Relaxed surfaces of BiSb4Y5 (I4/m)

Miller indices refer to the conventional cell with roughly a = 9.9 Å, c = 6.2 Å. A slab's termination, or an adsorbate's site, needn't be the most stable one. Unless it was free, the lattice is the bulk crystal's, which may come from another functional.

A (001) slab (3 Bi, 12 Sb and 15 Y atoms), relaxed in RPBE:
30
Lattice="9.9432 0 0 0 9.9432 0 0 0 21.5933" pbc="T T F"
Bi 0 0 7.463
Sb 3.968 1.992 7.561
Sb 7.951 3.968 7.561
Sb 1.992 5.975 7.561
Sb 5.975 7.951 7.561
Y 4.972 4.972 7.744
Y 6.924 1.003 7.778
Y 1.003 3.02 7.778
Y 8.94 6.924 7.778
Y 3.02 8.94 7.778
Y 0 0 10.797
Sb 6.969 1.003 10.797
Y 3.97 1.957 10.797
Sb 1.003 2.975 10.797
Y 7.986 3.97 10.797
Bi 4.972 4.972 10.797
Y 1.957 5.973 10.797
Sb 8.94 6.969 10.797
Y 5.973 7.986 10.797
Sb 2.975 8.94 10.797
Y 6.924 1.003 13.815
Y 1.003 3.02 13.815
Y 4.972 4.972 13.849
Y 8.94 6.924 13.815
Y 3.02 8.94 13.815
Sb 3.968 1.992 14.032
Sb 7.951 3.968 14.032
Sb 1.992 5.975 14.032
Sb 5.975 7.951 14.032
Bi 0 0 14.13

A (001) slab with H added as an adsorbate (3 Bi, 1 H, 12 Sb and 15 Y atoms), relaxed in RPBE with the first 20 atoms held:
31
Lattice="9.9432 0 0 0 9.9432 0 0 0 21.5933" pbc="T T F"
Bi 0 0 6.213
Sb 3.968 1.992 6.311
Sb 7.951 3.968 6.311
Sb 1.992 5.975 6.311
Sb 5.975 7.951 6.311
Y 6.924 1.003 6.528
Y 1.003 3.02 6.528
Y 4.972 4.972 6.494
Y 8.94 6.924 6.528
Y 3.02 8.94 6.528
Y 0 0 9.547
Sb 6.969 1.003 9.547
Y 3.97 1.957 9.547
Sb 1.003 2.975 9.547
Y 7.986 3.97 9.547
Bi 4.972 4.972 9.547
Y 1.957 5.973 9.547
Sb 8.94 6.969 9.547
Y 5.973 7.986 9.547
Sb 2.975 8.94 9.547
Y 6.944 1 12.548
Y 0.998 2.986 12.538
Y 3.069 9.044 12.549
Y 5.001 4.973 12.574
Y 8.814 6.917 12.551
Sb 3.999 2.021 12.794
Sb 7.953 3.954 12.807
Sb 1.91 6.119 12.788
Sb 5.945 7.963 12.823
Bi 0.009 9.909 12.904
H 2.717 4.539 13.387

A (001) slab with H added as an adsorbate (3 Bi, 1 H, 12 Sb and 15 Y atoms), relaxed in RPBE with the first 20 atoms held:
31
Lattice="9.9432 0 0 0 9.9432 0 0 0 21.5933" pbc="T T F"
Bi 0 0 6.213
Sb 3.968 1.992 6.311
Sb 7.951 3.968 6.311
Sb 1.992 5.975 6.311
Sb 5.975 7.951 6.311
Y 6.924 1.003 6.528
Y 1.003 3.02 6.528
Y 4.972 4.972 6.494
Y 8.94 6.924 6.528
Y 3.02 8.94 6.528
Y 0 0 9.547
Sb 6.969 1.003 9.547
Y 3.97 1.957 9.547
Sb 1.003 2.975 9.547
Y 7.986 3.97 9.547
Bi 4.972 4.972 9.547
Y 1.957 5.973 9.547
Sb 8.94 6.969 9.547
Y 5.973 7.986 9.547
Sb 2.975 8.94 9.547
Y 6.795 0.982 12.547
Y 1.064 3.109 12.544
Y 8.951 6.897 12.545
Y 3.026 8.936 12.544
Y 5.014 4.96 12.59
Sb 3.943 2.002 12.824
Sb 7.979 3.921 12.813
Sb 2.036 5.985 12.797
Sb 5.977 7.929 12.805
Bi 9.857 0.149 12.899
H 0.808 8.332 13.31

A (001) slab with H added as an adsorbate (3 Bi, 1 H, 12 Sb and 15 Y atoms), relaxed in RPBE with the first 20 atoms held:
31
Lattice="9.9432 0 0 0 9.9432 0 0 0 21.5933" pbc="T T F"
Bi 0 0 6.213
Sb 3.968 1.992 6.311
Sb 7.951 3.968 6.311
Sb 1.992 5.975 6.311
Sb 5.975 7.951 6.311
Y 6.924 1.003 6.528
Y 1.003 3.02 6.528
Y 4.972 4.972 6.494
Y 8.94 6.924 6.528
Y 3.02 8.94 6.528
Y 0 0 9.547
Sb 6.969 1.003 9.547
Y 3.97 1.957 9.547
Sb 1.003 2.975 9.547
Y 7.986 3.97 9.547
Bi 4.972 4.972 9.547
Y 1.957 5.973 9.547
Sb 8.94 6.969 9.547
Y 5.973 7.986 9.547
Sb 2.975 8.94 9.547
Y 6.935 1.014 12.544
Y 3.016 8.912 12.542
Y 0.878 3.029 12.554
Y 5.015 5.078 12.592
Y 8.964 6.929 12.551
Sb 3.894 2.129 12.766
Sb 7.918 3.992 12.824
Sb 2.001 5.953 12.808
Sb 6.003 7.979 12.797
Bi 0.001 9.939 12.909
H 4.687 0.552 13.409

A (001) slab with CO added as an adsorbate (3 Bi, 1 C, 1 O, 12 Sb and 15 Y atoms), relaxed in RPBE with the first 20 atoms held:
32
Lattice="9.9432 0 0 0 9.9432 0 0 0 21.5933" pbc="T T F"
Bi 0 0 6.213
Sb 3.968 1.992 6.311
Sb 7.951 3.968 6.311
Sb 1.992 5.975 6.311
Sb 5.975 7.951 6.311
Y 6.924 1.003 6.528
Y 1.003 3.02 6.528
Y 4.972 4.972 6.494
Y 8.94 6.924 6.528
Y 3.02 8.94 6.528
Y 0 0 9.547
Sb 6.969 1.003 9.547
Y 3.97 1.957 9.547
Sb 1.003 2.975 9.547
Y 7.986 3.97 9.547
Bi 4.972 4.972 9.547
Y 1.957 5.973 9.547
Sb 8.94 6.969 9.547
Y 5.973 7.986 9.547
Sb 2.975 8.94 9.547
Y 6.918 1.005 12.561
Y 1.008 3.026 12.563
Y 4.977 4.97 12.599
Y 8.938 6.919 12.608
Y 3.025 8.945 12.56
Sb 3.969 1.995 12.776
Sb 7.95 3.957 12.784
Sb 2.007 5.975 12.785
Sb 5.967 7.955 12.786
Bi 0.005 0.015 12.88
C 9.231 7.19 15.132
O 9.374 7.317 16.262

A (310) slab (3 Bi, 12 Sb and 15 Y atoms), relaxed in RPBE:
30
Lattice="6.2933 0 0 3.1467 15.7216 0 0 0 21.6644" pbc="T T F"
Bi 3.147 6.291 7.475
Sb 6.293 3.142 7.604
Sb 6.293 9.441 7.626
Sb 3.147 12.587 7.604
Sb 6.293 15.705 7.592
Y 0 0.002 7.777
Y 3.147 3.101 7.81
Y 6.293 6.29 7.81
Y 3.147 9.478 7.825
Y 6.293 12.574 7.83
Bi 0 0 10.832
Y 3.147 0 10.832
Sb 3.147 3.145 10.821
Y 6.293 3.18 10.822
Y 3.147 6.283 10.837
Sb 6.293 6.305 10.824
Sb 3.147 9.417 10.841
Y 6.293 9.439 10.827
Y 3.147 12.542 10.842
Sb 6.293 12.577 10.843
Y 3.147 3.148 13.834
Y 6.293 6.244 13.839
Y 3.147 9.432 13.855
Y 6.293 12.621 13.854
Y 3.147 15.719 13.888
Sb 3.147 6.281 14.038
Sb 3.147 0.016 14.073
Sb 6.293 3.135 14.061
Sb 3.147 12.579 14.06
Bi 6.293 9.431 14.189

A (310) slab with H added as an adsorbate (3 Bi, 1 H, 12 Sb and 15 Y atoms), relaxed in RPBE with the first 20 atoms held:
31
Lattice="6.2933 0 0 3.1467 15.7216 0 0 0 21.6644" pbc="T T F"
Bi 3.147 6.291 6.225
Sb 6.293 15.705 6.342
Sb 6.293 3.142 6.354
Sb 6.293 9.441 6.376
Sb 3.147 12.587 6.354
Y 0 0.002 6.527
Y 3.147 3.101 6.56
Y 6.293 6.29 6.56
Y 3.147 9.478 6.575
Y 6.293 12.574 6.58
Bi 0 0 9.582
Y 3.147 0 9.582
Sb 3.147 3.145 9.571
Y 6.293 3.18 9.572
Y 3.147 6.283 9.587
Sb 6.293 6.305 9.574
Sb 3.147 9.417 9.591
Y 6.293 9.439 9.577
Y 3.147 12.542 9.592
Sb 6.293 12.577 9.593
Y 6.287 0.046 12.62
Y 3.146 3.146 12.573
Y 6.324 6.246 12.581
Y 3.242 9.293 12.594
Y 6.102 12.68 12.585
Sb 3.142 0.034 12.839
Sb 6.295 3.14 12.84
Sb 3.177 6.241 12.812
Sb 2.928 12.443 12.827
Bi 6.368 9.461 12.981
H 4.158 13.733 13.458

A (310) slab with H added as an adsorbate (3 Bi, 1 H, 12 Sb and 15 Y atoms), relaxed in RPBE with the first 20 atoms held:
31
Lattice="6.2933 0 0 3.1467 15.7216 0 0 0 21.6644" pbc="T T F"
Bi 3.147 6.291 6.225
Sb 6.293 15.705 6.342
Sb 6.293 3.142 6.354
Sb 6.293 9.441 6.376
Sb 3.147 12.587 6.354
Y 0 0.002 6.527
Y 3.147 3.101 6.56
Y 6.293 6.29 6.56
Y 3.147 9.478 6.575
Y 6.293 12.574 6.58
Bi 0 0 9.582
Y 3.147 0 9.582
Sb 3.147 3.145 9.571
Y 6.293 3.18 9.572
Y 3.147 6.283 9.587
Sb 6.293 6.305 9.574
Sb 3.147 9.417 9.591
Y 6.293 9.439 9.577
Y 3.147 12.542 9.592
Sb 6.293 12.577 9.593
Y 3.133 3.147 12.572
Y 6.282 6.205 12.573
Y 3.461 9.324 12.577
Y 6.129 12.771 12.588
Y 9.375 15.716 12.632
Sb 6.275 3.126 12.838
Sb 3.135 6.246 12.812
Sb 3.024 12.52 12.848
Sb 3.086 0.059 12.855
Bi 6.634 9.619 12.989
H 5.288 8.172 13.439

A (310) slab with H added as an adsorbate (3 Bi, 1 H, 12 Sb and 15 Y atoms), relaxed in RPBE with the first 20 atoms held:
31
Lattice="6.2933 0 0 3.1467 15.7216 0 0 0 21.6644" pbc="T T F"
Bi 3.147 6.291 6.225
Sb 6.293 15.705 6.342
Sb 6.293 3.142 6.354
Sb 6.293 9.441 6.376
Sb 3.147 12.587 6.354
Y 0 0.002 6.527
Y 3.147 3.101 6.56
Y 6.293 6.29 6.56
Y 3.147 9.478 6.575
Y 6.293 12.574 6.58
Bi 0 0 9.582
Y 3.147 0 9.582
Sb 3.147 3.145 9.571
Y 6.293 3.18 9.572
Y 3.147 6.283 9.587
Sb 6.293 6.305 9.574
Sb 3.147 9.417 9.591
Y 6.293 9.439 9.577
Y 3.147 12.542 9.592
Sb 6.293 12.577 9.593
Y 3.147 3.201 12.571
Y 6.293 6.323 12.582
Y 3.147 9.383 12.579
Y 6.293 12.701 12.555
Y 6.293 0.206 12.655
Sb 3.147 0.072 12.846
Sb 6.293 3.23 12.847
Sb 3.147 6.306 12.81
Sb 3.147 12.707 12.842
Bi 6.293 9.516 12.976
H 3.147 11.333 13.983

A (310) slab with CO added as an adsorbate (3 Bi, 1 C, 1 O, 12 Sb and 15 Y atoms), relaxed in RPBE with the first 20 atoms held:
32
Lattice="6.2933 0 0 3.1467 15.7216 0 0 0 21.6644" pbc="T T F"
Bi 3.147 6.291 6.225
Sb 6.293 15.705 6.342
Sb 6.293 3.142 6.354
Sb 6.293 9.441 6.376
Sb 3.147 12.587 6.354
Y 0 0.002 6.527
Y 3.147 3.101 6.56
Y 6.293 6.29 6.56
Y 3.147 9.478 6.575
Y 6.293 12.574 6.58
Bi 0 0 9.582
Y 3.147 0 9.582
Sb 3.147 3.145 9.571
Y 6.293 3.18 9.572
Y 3.147 6.283 9.587
Sb 6.293 6.305 9.574
Sb 3.147 9.417 9.591
Y 6.293 9.439 9.577
Y 3.147 12.542 9.592
Sb 6.293 12.577 9.593
Y 3.148 3.141 12.584
Y 6.298 6.236 12.636
Y 3.149 9.436 12.601
Y 6.294 12.628 12.605
Y 3.147 15.714 12.638
Sb 3.147 0.014 12.823
Sb 6.295 3.117 12.812
Sb 3.149 6.28 12.807
Sb 3.147 12.579 12.811
Bi 6.295 9.447 12.94
C 6.154 6.495 15.172
O 6.079 6.616 16.309
